Relaxed structures from a DFT study of F on C's site at the Si core of the basal 30° Shockley partial in SiC (P63mc)

They can include metastable forms and reference structures, such as a clean host or a free molecule. Learned potentials proposed many of the starting structures, and made any amorphous part.

The defect in the perfect supercell (C447FSi448, net moment 1 μB), relaxed in r2SCAN:
896
Lattice="18.6574 -20.1532 -1.5388 18.6574 20.1532 1.5388 0 0 12.3107" pbc="T T T"
Si 17.773 -17.635 0.011
C 17.775 -15.74 0.002
Si 15.995 -15.114 -0.002
Si 21.328 -15.105 0.01
C 15.994 -13.225 -0.001
C 21.324 -13.218 0.003
Si 14.216 -12.595 -0.001
Si 19.547 -12.59 0.003
Si 24.878 -12.591 0.005
C 14.215 -10.7 0
C 19.546 -10.697 0.001
C 24.877 -10.697 0.002
Si 10.66 -10.077 0.001
Si 15.991 -10.075 0.001
Si 21.323 -10.073 0.002
Si 26.654 -10.076 0.001
C 10.66 -8.188 0.002
C 15.991 -8.187 0.001
C 21.323 -8.185 0.001
C 26.654 -8.187 -0.001
Si 7.104 -7.557 0.003
Si 12.436 -7.557 0.002
Si 17.768 -7.556 0.001
Si 23.1 -7.555 0
Si 28.431 -7.557 -0.003
C 7.101 -5.66 0.006
C 12.436 -5.662 0.004
C 17.768 -5.662 0.001
C 23.1 -5.661 -0.002
C 28.431 -5.663 -0.006
Si 5.32 -5.037 0.01
Si 10.658 -5.039 0.005
Si 15.991 -5.038 0.002
Si 21.323 -5.038 -0.001
Si 26.654 -5.039 -0.004
Si 31.985 -5.041 -0.009
C 15.991 -3.151 0.003
C 21.323 -3.15 -0.001
C 26.655 -3.15 -0.006
C 31.986 -3.151 -0.011
C 5.314 -3.141 0.014
C 10.657 -3.15 0.008
Si 3.533 -2.498 0.023
Si 8.879 -2.519 0.011
Si 14.213 -2.52 0.005
Si 19.546 -2.52 0
Si 24.878 -2.519 -0.004
Si 30.209 -2.52 -0.008
C 8.879 -0.624 0.015
C 14.214 -0.626 0.006
C 19.546 -0.626 0.001
C 24.879 -0.625 -0.003
C 30.211 -0.625 -0.007
Si 5.279 0.005 0.047
Si 10.657 -0.002 0.009
Si 15.991 -0.003 0.003
Si 21.324 -0.002 -0.001
C 3.453 -0.601 0.094
C 15.107 -15.736 1.536
Si 18.66 -15.104 1.546
C 13.327 -13.226 1.537
C 18.657 -13.218 1.541
C 23.99 -13.218 1.546
Si 16.88 -12.59 1.539
Si 22.213 -12.589 1.544
C 11.55 -10.701 1.539
C 16.88 -10.697 1.539
C 22.212 -10.695 1.541
Si 13.326 -10.076 1.539
Si 18.657 -10.073 1.54
Si 23.989 -10.074 1.541
C 7.994 -8.189 1.541
C 13.326 -8.188 1.54
C 18.657 -8.186 1.54
C 23.988 -8.186 1.539
C 29.319 -8.189 1.536
Si 9.771 -7.557 1.542
Si 15.102 -7.556 1.54
Si 20.434 -7.555 1.54
Si 25.766 -7.556 1.537
C 9.77 -5.662 1.544
C 15.102 -5.662 1.541
C 20.434 -5.661 1.538
C 25.765 -5.662 1.535
C 31.096 -5.664 1.531
Si 7.992 -5.039 1.546
Si 13.325 -5.039 1.542
Si 18.657 -5.038 1.54
Si 23.989 -5.038 1.536
Si 29.32 -5.04 1.532
C 13.325 -3.151 1.543
C 18.657 -3.15 1.54
C 23.989 -3.15 1.536
C 29.321 -3.151 1.531
C 7.99 -3.149 1.549
Si 11.547 -2.52 1.546
Si 16.88 -2.52 1.541
Si 22.212 -2.52 1.537
Si 27.544 -2.52 1.533
Si 32.88 -2.519 1.527
C 11.548 -0.625 1.547
C 16.88 -0.626 1.542
C 22.212 -0.626 1.537
C 27.545 -0.625 1.533
C 32.893 -0.623 1.528
Si 13.325 -0.002 1.544
Si 18.657 -0.003 1.54
Si 23.989 -0.002 1.536
Si 29.323 -0.001 1.531
Si 34.676 0.006 1.519
C 13.325 1.886 1.544
C 18.657 1.885 1.539
C 23.989 1.886 1.536
C 29.322 1.888 1.532
C 34.657 1.892 1.529
Si 9.772 2.519 1.547
Si 15.103 2.516 1.541
Si 20.434 2.516 1.538
Si 25.766 2.518 1.534
Si 31.098 2.519 1.531
C 9.773 4.414 1.544
C 15.103 4.41 1.54
C 20.434 4.41 1.538
C 25.766 4.412 1.535
C 31.097 4.414 1.534
Si 7.997 5.039 1.546
Si 13.326 5.035 1.541
Si 18.657 5.033 1.539
Si 23.989 5.035 1.537
Si 29.32 5.037 1.535
C 7.996 6.928 1.543
C 13.326 6.922 1.54
C 18.657 6.92 1.538
C 23.989 6.923 1.538
C 29.319 6.926 1.537
Si 11.55 7.556 1.541
Si 16.88 7.551 1.538
Si 22.212 7.552 1.538
Si 27.542 7.557 1.538
C 16.879 9.444 1.536
C 22.212 9.445 1.538
C 11.549 9.45 1.538
C 27.542 9.451 1.539
Si 13.326 10.072 1.537
Si 18.657 10.066 1.536
Si 23.988 10.072 1.539
C 13.325 11.961 1.534
C 18.655 11.953 1.534
C 23.987 11.959 1.54
Si 15.103 12.589 1.534
Si 20.437 12.578 1.535
C 15.102 14.486 1.529
C 20.44 14.464 1.528
Si 18.652 15.063 1.529
C 18.614 16.945 1.466
Si 16.86 17.617 1.502
C 18.675 -18.205 1.559
Si 20.447 -17.585 1.564
C 20.442 -15.705 1.557
Si 6.21 -2.518 1.553
C 6.209 -0.622 1.561
Si 7.99 0 1.552
C 2.679 1.949 1.571
C 7.994 1.89 1.551
Si 4.453 2.541 1.558
C 4.452 4.432 1.551
Si 2.62 0.083 1.748
F 19.161 19.241 2.477
C 35.66 -0.6 3.02
Si 17.772 -17.612 3.086
C 17.769 -15.721 3.087
Si 15.992 -15.107 3.077
Si 21.329 -15.098 3.093
C 15.991 -13.22 3.077
C 21.326 -13.214 3.086
Si 14.214 -12.592 3.076
Si 19.547 -12.588 3.081
Si 24.878 -12.591 3.084
C 14.214 -10.698 3.078
C 19.546 -10.695 3.08
C 24.877 -10.697 3.081
Si 10.66 -10.077 3.078
Si 15.991 -10.074 3.078
Si 21.323 -10.073 3.08
Si 26.654 -10.075 3.079
C 10.66 -8.189 3.08
C 15.991 -8.186 3.079
C 21.323 -8.185 3.079
C 26.654 -8.187 3.076
Si 7.106 -7.559 3.081
Si 12.437 -7.557 3.08
Si 17.768 -7.555 3.079
Si 23.1 -7.555 3.078
Si 28.431 -7.558 3.074
C 7.107 -5.665 3.085
C 12.437 -5.663 3.081
C 17.768 -5.662 3.079
C 23.1 -5.661 3.076
C 28.431 -5.663 3.071
Si 5.328 -5.044 3.084
Si 10.659 -5.039 3.083
Si 15.991 -5.038 3.08
Si 21.323 -5.038 3.077
Si 26.654 -5.039 3.073
Si 31.986 -5.04 3.069
C 5.334 -3.154 3.094
C 10.659 -3.151 3.085
C 15.991 -3.151 3.08
C 21.323 -3.15 3.076
C 26.655 -3.15 3.072
C 31.989 -3.15 3.064
Si 3.564 -2.514 3.104
Si 8.882 -2.519 3.087
Si 14.213 -2.52 3.082
Si 19.546 -2.52 3.078
Si 24.878 -2.519 3.074
Si 30.212 -2.52 3.068
C 8.882 -0.624 3.09
C 14.214 -0.626 3.083
C 19.546 -0.626 3.078
C 24.878 -0.625 3.074
C 30.217 -0.624 3.067
Si 5.354 0.005 3.113
Si 10.66 -0.001 3.086
Si 15.991 -0.003 3.081
Si 21.323 -0.002 3.076
Si 26.655 -0.001 3.072
Si 31.997 0 3.063
Si 0.2 0.082 3.127
C 5.337 1.896 3.096
C 10.661 1.888 3.085
C 15.991 1.885 3.08
C 21.323 1.886 3.076
C 26.655 1.887 3.072
C 31.99 1.889 3.067
Si 7.112 2.524 3.092
Si 12.438 2.517 3.083
Si 17.768 2.516 3.078
Si 23.1 2.517 3.075
Si 28.432 2.519 3.071
Si 33.766 2.522 3.07
C 7.111 4.418 3.087
C 12.438 4.412 3.081
C 17.768 4.41 3.078
C 23.1 4.411 3.075
C 28.431 4.413 3.073
Si 5.336 5.048 3.089
Si 10.662 5.037 3.082
Si 15.991 5.033 3.079
Si 21.323 5.033 3.076
Si 26.654 5.036 3.074
Si 31.986 5.039 3.073
C 10.661 6.926 3.08
C 15.991 6.921 3.078
C 21.323 6.921 3.077
C 26.654 6.925 3.076
Si 8.885 7.558 3.081
Si 14.214 7.552 3.078
Si 19.546 7.551 3.077
Si 24.877 7.555 3.077
Si 30.207 7.558 3.076
C 14.212 9.446 3.076
C 19.546 9.444 3.076
C 24.877 9.449 3.078
C 8.884 9.453 3.079
Si 10.662 10.075 3.077
Si 15.989 10.066 3.075
Si 21.323 10.067 3.078
Si 26.652 10.075 3.078
C 15.987 11.951 3.073
C 21.324 11.954 3.079
Si 12.439 12.594 3.073
Si 17.763 12.577 3.075
Si 23.101 12.589 3.081
C 17.753 14.464 3.073
C 23.1 14.478 3.085
Si 15.992 15.107 3.069
Si 21.306 15.089 3.085
C 16.002 17.006 3.064
C 21.363 16.997 3.097
Si 19.533 17.075 3.054
C 3.602 -0.625 3.163
C 18.661 -18.257 4.62
Si 20.438 -17.625 4.631
C 15.104 -15.737 4.612
C 20.436 -15.73 4.627
Si 18.659 -15.103 4.623
C 13.327 -13.225 4.614
C 18.659 -13.218 4.62
C 23.99 -13.222 4.623
Si 16.88 -12.59 4.617
Si 22.214 -12.588 4.624
C 11.549 -10.701 4.617
C 16.88 -10.697 4.617
C 22.212 -10.695 4.62
Si 13.325 -10.075 4.617
Si 18.657 -10.073 4.619
Si 23.989 -10.073 4.619
C 7.996 -8.19 4.62
C 13.326 -8.188 4.619
C 18.657 -8.186 4.618
C 23.988 -8.186 4.617
C 29.319 -8.189 4.613
Si 9.772 -7.558 4.62
Si 15.102 -7.556 4.618
Si 20.434 -7.555 4.617
Si 25.766 -7.556 4.615
C 9.773 -5.664 4.622
C 15.102 -5.662 4.619
C 20.434 -5.661 4.616
C 25.765 -5.662 4.612
C 31.095 -5.664 4.607
Si 7.996 -5.041 4.623
Si 13.325 -5.039 4.62
Si 18.657 -5.038 4.617
Si 23.988 -5.038 4.614
Si 29.32 -5.04 4.609
C 7.999 -3.152 4.628
C 13.325 -3.151 4.621
C 18.657 -3.15 4.617
C 23.988 -3.15 4.613
C 29.321 -3.151 4.606
Si 6.224 -2.52 4.632
Si 11.548 -2.52 4.624
Si 16.879 -2.52 4.619
Si 22.212 -2.519 4.615
Si 27.544 -2.52 4.609
Si 32.884 -2.518 4.599
C 6.237 -0.623 4.647
C 11.548 -0.625 4.625
C 16.88 -0.626 4.62
C 22.212 -0.626 4.615
C 27.546 -0.625 4.609
C 32.908 -0.621 4.588
Si 8.006 0 4.636
Si 13.325 -0.002 4.622
Si 18.657 -0.003 4.618
Si 23.989 -0.002 4.613
Si 29.323 -0.001 4.605
Si 34.704 0.005 4.574
C 2.673 1.898 4.636
C 8 1.89 4.63
C 13.326 1.886 4.622
C 18.657 1.885 4.617
C 23.989 1.886 4.613
C 29.322 1.888 4.608
C 34.662 1.894 4.604
Si 4.45 2.528 4.635
Si 9.775 2.52 4.626
Si 15.103 2.516 4.619
Si 20.434 2.516 4.616
Si 25.766 2.518 4.611
Si 31.098 2.52 4.606
C 4.446 4.423 4.628
C 9.774 4.415 4.623
C 15.103 4.41 4.618
C 20.434 4.41 4.615
C 25.766 4.412 4.613
C 31.097 4.415 4.611
Si 7.999 5.04 4.625
Si 13.326 5.035 4.619
Si 18.657 5.033 4.616
Si 23.989 5.035 4.614
Si 29.319 5.038 4.612
C 7.997 6.929 4.622
C 13.326 6.923 4.618
C 18.657 6.92 4.616
C 23.989 6.923 4.616
C 29.319 6.926 4.614
Si 11.55 7.556 4.619
Si 16.88 7.551 4.616
Si 22.212 7.552 4.616
Si 27.542 7.557 4.615
C 16.88 9.444 4.614
C 22.212 9.445 4.617
C 11.549 9.451 4.616
C 27.542 9.451 4.617
Si 13.326 10.073 4.615
Si 18.657 10.067 4.615
Si 23.988 10.071 4.618
C 13.326 11.962 4.612
C 18.657 11.953 4.615
C 23.989 11.958 4.62
Si 15.104 12.591 4.611
Si 20.437 12.579 4.622
C 15.104 14.488 4.607
C 20.444 14.465 4.637
Si 18.669 15.088 4.601
Si 16.904 17.654 4.597
C 0.933 -0.628 4.68
Si 2.699 0.003 4.679
C 18.647 16.995 4.654
Si 17.766 -17.624 6.15
C 28.43 -5.663 6.148
Si 31.986 -5.04 6.143
C 26.654 -3.15 6.148
C 31.987 -3.149 6.137
Si 30.211 -2.52 6.142
C 30.217 -0.624 6.138
C 35.55 -0.623 6.133
Si 26.654 -0.001 6.147
Si 31.998 -0.001 6.13
C 26.655 1.887 6.149
C 31.988 1.888 6.141
Si 28.431 2.519 6.147
Si 33.763 2.521 6.141
C 15.991 11.957 6.15
Si 12.439 12.594 6.15
Si 16 15.114 6.141
C 16.002 17.01 6.133
C 17.768 -15.732 6.158
Si 15.991 -15.11 6.151
Si 21.324 -15.11 6.165
C 15.992 -13.223 6.154
C 21.324 -13.222 6.162
Si 14.214 -12.593 6.154
Si 19.547 -12.59 6.159
Si 24.878 -12.593 6.161
C 14.215 -10.699 6.156
C 19.546 -10.697 6.158
C 24.877 -10.698 6.158
Si 10.661 -10.077 6.156
Si 15.991 -10.075 6.156
Si 21.323 -10.073 6.159
Si 26.654 -10.076 6.157
C 10.661 -8.189 6.158
C 15.991 -8.187 6.157
C 21.323 -8.185 6.157
C 26.654 -8.188 6.154
Si 7.107 -7.56 6.159
Si 12.437 -7.557 6.158
Si 17.768 -7.555 6.157
Si 23.1 -7.555 6.155
Si 28.431 -7.558 6.152
C 7.109 -5.665 6.162
C 12.437 -5.663 6.159
C 17.768 -5.662 6.156
C 23.1 -5.661 6.154
Si 5.332 -5.042 6.163
Si 10.66 -5.04 6.161
Si 15.991 -5.038 6.158
Si 21.323 -5.038 6.155
Si 26.654 -5.039 6.15
C 5.334 -3.152 6.169
C 10.661 -3.151 6.164
C 15.991 -3.151 6.158
C 21.323 -3.15 6.154
Si 3.56 -2.522 6.174
Si 8.885 -2.52 6.167
Si 14.213 -2.52 6.16
Si 19.546 -2.52 6.156
Si 24.877 -2.519 6.151
C 3.576 -0.624 6.205
C 8.889 -0.624 6.174
C 14.213 -0.626 6.162
C 19.546 -0.626 6.156
C 24.878 -0.625 6.151
Si 0.007 0.005 6.162
Si 5.346 0.001 6.184
Si 10.663 -0.001 6.168
Si 15.991 -0.003 6.159
Si 21.323 -0.002 6.154
C 5.335 1.891 6.173
C 10.662 1.888 6.165
C 15.991 1.885 6.158
C 21.323 1.885 6.154
Si 7.111 2.522 6.168
Si 12.438 2.518 6.161
Si 17.768 2.516 6.156
Si 23.1 2.517 6.153
C 7.109 4.417 6.164
C 12.438 4.412 6.159
C 17.768 4.41 6.155
C 23.101 4.41 6.153
C 28.431 4.413 6.15
Si 5.334 5.043 6.166
Si 10.662 5.037 6.161
Si 15.992 5.034 6.157
Si 21.323 5.033 6.154
Si 26.654 5.036 6.152
Si 31.984 5.039 6.15
C 10.662 6.926 6.159
C 15.991 6.921 6.155
C 21.323 6.921 6.155
C 26.654 6.924 6.154
Si 8.886 7.559 6.16
Si 14.215 7.554 6.156
Si 19.546 7.551 6.155
Si 24.877 7.554 6.155
Si 30.207 7.558 6.154
C 14.214 9.448 6.154
C 19.547 9.444 6.154
C 24.877 9.448 6.157
C 8.885 9.453 6.157
Si 10.662 10.075 6.155
Si 15.992 10.07 6.153
Si 21.324 10.066 6.157
Si 26.653 10.074 6.157
C 21.325 11.951 6.16
Si 17.768 12.586 6.154
Si 23.1 12.589 6.159
C 17.769 14.475 6.151
C 23.103 14.485 6.164
Si 21.327 15.104 6.165
C 21.328 16.997 6.169
Si 19.558 17.636 6.167
C 18.652 -18.262 7.687
Si 20.432 -17.63 7.704
C 15.103 -15.735 7.689
C 20.433 -15.736 7.703
Si 18.658 -15.111 7.697
C 13.326 -13.226 7.692
C 18.657 -13.224 7.697
C 23.989 -13.224 7.7
Si 16.88 -12.593 7.694
Si 22.212 -12.592 7.7
C 11.549 -10.701 7.695
C 16.88 -10.699 7.695
C 22.212 -10.698 7.697
Si 13.326 -10.076 7.695
Si 18.657 -10.074 7.696
Si 23.989 -10.074 7.696
C 7.996 -8.19 7.698
C 13.326 -8.188 7.697
C 18.657 -8.186 7.696
C 23.988 -8.186 7.694
C 29.318 -8.189 7.691
Si 9.772 -7.558 7.698
Si 15.102 -7.556 7.696
Si 20.434 -7.555 7.695
Si 25.765 -7.556 7.692
C 9.772 -5.663 7.7
C 15.102 -5.662 7.697
C 20.434 -5.661 7.694
C 25.765 -5.662 7.69
C 31.095 -5.664 7.682
Si 7.995 -5.04 7.701
Si 13.325 -5.039 7.698
Si 18.657 -5.038 7.695
Si 23.989 -5.038 7.692
Si 29.319 -5.04 7.685
C 7.995 -3.151 7.706
C 13.325 -3.151 7.7
C 18.657 -3.15 7.695
C 23.989 -3.15 7.691
C 29.319 -3.151 7.681
Si 6.219 -2.52 7.711
Si 11.548 -2.52 7.703
Si 16.88 -2.52 7.697
Si 22.212 -2.519 7.693
Si 27.543 -2.52 7.685
Si 32.871 -2.522 7.676
C 0.892 -0.628 7.683
C 6.223 -0.624 7.724
C 11.548 -0.625 7.707
C 16.88 -0.626 7.697
C 22.212 -0.626 7.693
C 27.543 -0.625 7.684
C 32.87 -0.625 7.673
Si 2.668 0 7.724
Si 7.997 0 7.713
Si 13.325 -0.002 7.702
Si 18.657 -0.003 7.695
Si 23.99 -0.002 7.691
Si 29.319 -0.001 7.678
Si 34.643 0 7.663
C 2.666 1.89 7.71
C 7.996 1.889 7.708
C 13.326 1.886 7.7
C 18.657 1.885 7.695
C 23.99 1.886 7.691
C 29.32 1.887 7.684
C 34.648 1.891 7.681
Si 4.444 2.522 7.709
Si 9.773 2.519 7.704
Si 15.103 2.516 7.697
Si 20.434 2.516 7.693
Si 25.766 2.517 7.689
Si 31.096 2.52 7.681
C 4.443 4.417 7.704
C 9.773 4.414 7.7
C 15.103 4.41 7.696
C 20.434 4.41 7.693
C 25.767 4.412 7.691
C 31.096 4.414 7.688
Si 7.997 5.039 7.702
Si 13.326 5.035 7.697
Si 18.657 5.033 7.694
Si 23.989 5.034 7.692
Si 29.319 5.037 7.689
C 7.997 6.928 7.699
C 13.326 6.923 7.696
C 18.657 6.92 7.694
C 23.989 6.922 7.694
C 29.319 6.926 7.692
Si 11.55 7.556 7.697
Si 16.88 7.552 7.694
Si 22.212 7.551 7.694
Si 27.542 7.556 7.693
C 16.88 9.446 7.692
C 22.213 9.444 7.695
C 11.55 9.451 7.694
C 27.542 9.451 7.695
Si 13.327 10.074 7.692
Si 18.658 10.068 7.692
Si 23.988 10.072 7.696
C 13.327 11.963 7.689
C 18.658 11.955 7.691
C 23.989 11.96 7.698
Si 15.104 12.593 7.686
Si 20.435 12.588 7.695
C 15.104 14.49 7.68
C 20.435 14.484 7.7
Si 18.657 15.104 7.687
C 18.66 16.995 7.689
Si 16.886 17.632 7.676
Si 17.759 -17.628 9.219
C 17.77 -15.74 9.238
Si 15.99 -15.113 9.231
Si 21.322 -15.113 9.242
C 15.993 -13.226 9.232
C 21.323 -13.224 9.239
Si 14.215 -12.595 9.232
Si 19.547 -12.592 9.236
Si 24.878 -12.592 9.237
C 14.215 -10.7 9.233
C 19.546 -10.698 9.235
C 24.877 -10.698 9.235
Si 10.661 -10.077 9.234
Si 15.992 -10.075 9.234
Si 21.323 -10.074 9.235
Si 26.654 -10.076 9.234
C 10.66 -8.188 9.236
C 15.991 -8.187 9.235
C 21.323 -8.186 9.234
C 26.654 -8.187 9.231
Si 7.106 -7.558 9.237
Si 12.437 -7.557 9.236
Si 17.768 -7.556 9.234
Si 23.1 -7.555 9.233
Si 28.431 -7.557 9.229
C 7.106 -5.663 9.239
C 12.436 -5.662 9.237
C 17.768 -5.662 9.234
C 23.1 -5.661 9.231
C 28.431 -5.662 9.226
Si 5.328 -5.04 9.241
Si 10.659 -5.039 9.239
Si 15.991 -5.038 9.235
Si 21.323 -5.038 9.232
Si 26.654 -5.038 9.228
Si 31.982 -5.043 9.22
C 15.991 -3.151 9.236
C 21.323 -3.15 9.232
C 31.978 -3.154 9.214
C 5.326 -3.15 9.247
C 10.658 -3.15 9.242
C 26.655 -3.15 9.227
Si 3.549 -2.519 9.249
Si 8.88 -2.519 9.246
Si 14.214 -2.52 9.238
Si 19.546 -2.52 9.233
Si 24.878 -2.519 9.229
Si 30.204 -2.521 9.219
C 14.214 -0.626 9.239
C 19.546 -0.626 9.234
C 24.879 -0.625 9.229
C 30.198 -0.626 9.217
C 35.524 -0.626 9.2
Si 10.656 -0.002 9.246
Si 15.991 -0.003 9.237
Si 21.324 -0.002 9.232
Si 26.656 -0.002 9.226
Si 31.968 -0.001 9.207
Si 37.301 0.001 9.176
C 5.327 1.89 9.25
C 10.659 1.887 9.242
C 15.992 1.885 9.236
C 21.324 1.885 9.232
C 26.656 1.886 9.227
C 31.981 1.888 9.219
Si 7.105 2.52 9.245
Si 12.437 2.517 9.239
Si 17.769 2.516 9.234
Si 23.101 2.516 9.23
Si 28.432 2.518 9.225
Si 33.755 2.525 9.216
C 7.107 4.415 9.241
C 12.437 4.412 9.236
C 17.768 4.41 9.233
C 23.101 4.41 9.231
C 28.432 4.412 9.228
Si 5.331 5.04 9.242
Si 10.661 5.037 9.238
Si 15.992 5.034 9.234
Si 21.323 5.033 9.232
Si 26.654 5.036 9.23
Si 31.983 5.04 9.228
C 10.661 6.925 9.236
C 15.991 6.922 9.233
C 21.323 6.92 9.232
C 26.654 6.924 9.232
Si 8.885 7.558 9.237
Si 14.215 7.554 9.234
Si 19.547 7.55 9.232
Si 24.877 7.554 9.232
Si 30.207 7.558 9.232
C 14.214 9.448 9.231
C 19.547 9.443 9.231
C 24.878 9.449 9.234
C 8.885 9.453 9.234
Si 10.662 10.075 9.232
Si 15.992 10.07 9.23
Si 21.324 10.069 9.233
Si 26.653 10.075 9.234
C 15.991 11.959 9.226
C 21.323 11.958 9.234
Si 12.438 12.594 9.226
Si 17.768 12.587 9.227
Si 23.099 12.592 9.236
C 17.766 14.481 9.223
C 23.099 14.488 9.24
Si 15.991 15.108 9.22
Si 21.321 15.11 9.239
C 15.99 16.999 9.212
C 21.322 17.001 9.245
Si 19.544 17.625 9.226
C 3.546 -0.623 9.273
C 8.876 -0.624 9.255
Si 5.323 0 9.26
C 0.866 -0.629 10.693
C 32.841 -0.63 10.741
Si 34.594 0.001 10.715
C 18.658 -18.299 10.776
Si 20.443 -17.636 10.79
C 15.105 -15.738 10.769
C 20.431 -15.74 10.783
Si 18.659 -15.11 10.777
C 13.327 -13.226 10.77
C 18.658 -13.224 10.774
C 23.989 -13.22 10.776
Si 16.881 -12.593 10.772
Si 22.213 -12.59 10.776
C 11.55 -10.701 10.772
C 16.88 -10.699 10.772
C 22.212 -10.696 10.774
Si 13.326 -10.076 10.773
Si 18.657 -10.074 10.773
Si 23.989 -10.074 10.773
C 7.995 -8.189 10.775
C 13.326 -8.188 10.774
C 18.657 -8.186 10.773
C 23.988 -8.186 10.772
C 29.318 -8.189 10.768
Si 9.77 -7.557 10.775
Si 15.102 -7.556 10.774
Si 20.434 -7.555 10.773
Si 25.766 -7.556 10.77
C 9.769 -5.662 10.777
C 15.102 -5.662 10.774
C 20.434 -5.661 10.772
C 25.766 -5.662 10.768
C 31.095 -5.664 10.763
Si 7.991 -5.037 10.779
Si 13.325 -5.039 10.776
Si 18.657 -5.038 10.773
Si 23.989 -5.038 10.769
Si 29.32 -5.04 10.765
C 13.325 -3.15 10.777
C 18.657 -3.15 10.773
C 23.989 -3.15 10.769
C 29.32 -3.15 10.763
C 7.988 -3.147 10.783
Si 6.207 -2.517 10.79
Si 11.547 -2.52 10.78
Si 16.88 -2.52 10.774
Si 22.212 -2.519 10.77
Si 27.543 -2.52 10.766
Si 32.861 -2.527 10.751
C 6.188 -0.621 10.81
C 11.547 -0.625 10.782
C 16.88 -0.626 10.775
C 22.213 -0.626 10.77
C 27.544 -0.625 10.766
Si 2.641 0.006 10.806
Si 7.979 -0.001 10.795
Si 13.325 -0.002 10.778
Si 18.658 -0.003 10.773
Si 23.99 -0.002 10.768
Si 29.32 -0.002 10.763
C 2.658 1.892 10.787
C 7.99 1.888 10.785
C 13.325 1.886 10.777
C 18.657 1.885 10.772
C 23.99 1.886 10.769
C 29.321 1.887 10.764
C 34.641 1.89 10.755
Si 4.439 2.522 10.787
Si 9.77 2.518 10.781
Si 15.103 2.516 10.775
Si 20.435 2.516 10.771
Si 25.767 2.517 10.767
Si 31.096 2.519 10.762
C 4.441 4.417 10.783
C 9.771 4.413 10.777
C 15.103 4.41 10.773
C 20.434 4.41 10.771
C 25.767 4.411 10.768
C 31.097 4.414 10.767
Si 7.996 5.038 10.779
Si 13.326 5.035 10.774
Si 18.657 5.033 10.771
Si 23.989 5.034 10.77
Si 29.319 5.037 10.768
C 7.996 6.927 10.776
C 13.326 6.923 10.773
C 18.657 6.92 10.771
C 23.989 6.922 10.771
C 29.319 6.926 10.77
Si 11.55 7.556 10.774
Si 16.88 7.552 10.771
Si 22.212 7.551 10.771
Si 27.542 7.556 10.771
C 16.88 9.445 10.769
C 22.213 9.444 10.77
C 11.549 9.45 10.771
C 27.542 9.451 10.773
Si 13.326 10.072 10.77
Si 18.658 10.066 10.768
Si 23.988 10.072 10.773
C 13.325 11.961 10.766
C 18.658 11.952 10.765
C 23.988 11.962 10.774
Si 15.102 12.589 10.764
Si 20.434 12.587 10.772
C 15.099 14.483 10.757
C 20.432 14.485 10.774
Si 18.651 15.099 10.764
C 18.647 16.99 10.753
Si 16.873 17.626 10.75
Si 37.164 0.019 12.063
C 35.464 -0.628 12.235
Si 26.656 -0.002 12.306
Si 31.987 -0.002 12.3
C 5.321 1.893 12.33
C 10.659 1.887 12.319
C 15.991 1.885 12.313
C 21.324 1.885 12.309
C 26.655 1.887 12.306
C 31.987 1.887 12.302
Si 7.103 2.519 12.323
Si 12.437 2.517 12.316
Si 17.769 2.516 12.311
Si 23.101 2.517 12.308
Si 28.432 2.518 12.304
Si 33.761 2.521 12.302
C 7.107 4.415 12.318
C 12.437 4.412 12.314
C 17.768 4.41 12.311
C 23.101 4.41 12.309
C 28.432 4.413 12.306
Si 5.334 5.046 12.319
Si 10.661 5.036 12.315
Si 15.991 5.034 12.312
Si 21.323 5.033 12.309
Si 26.654 5.036 12.308
Si 31.984 5.039 12.307
C 10.661 6.925 12.313
C 15.991 6.921 12.31
C 21.323 6.921 12.31
C 26.654 6.924 12.309
Si 8.885 7.558 12.314
Si 14.214 7.553 12.311
Si 19.546 7.551 12.31
Si 24.877 7.554 12.31
Si 30.207 7.558 12.309
C 14.213 9.446 12.309
C 19.546 9.444 12.308
C 24.877 9.449 12.311
C 8.884 9.453 12.312
Si 10.661 10.075 12.31
Si 15.99 10.067 12.308
Si 21.324 10.066 12.308
Si 26.652 10.075 12.312
C 15.987 11.953 12.305
C 21.324 11.951 12.307
Si 12.438 12.594 12.305
Si 17.764 12.576 12.3
Si 23.098 12.592 12.313
C 17.758 14.459 12.291
C 23.097 14.489 12.316
Si 15.989 15.099 12.295
Si 21.32 15.107 12.314
C 15.977 16.991 12.283
C 21.312 17.006 12.325
Si 19.53 17.617 12.283
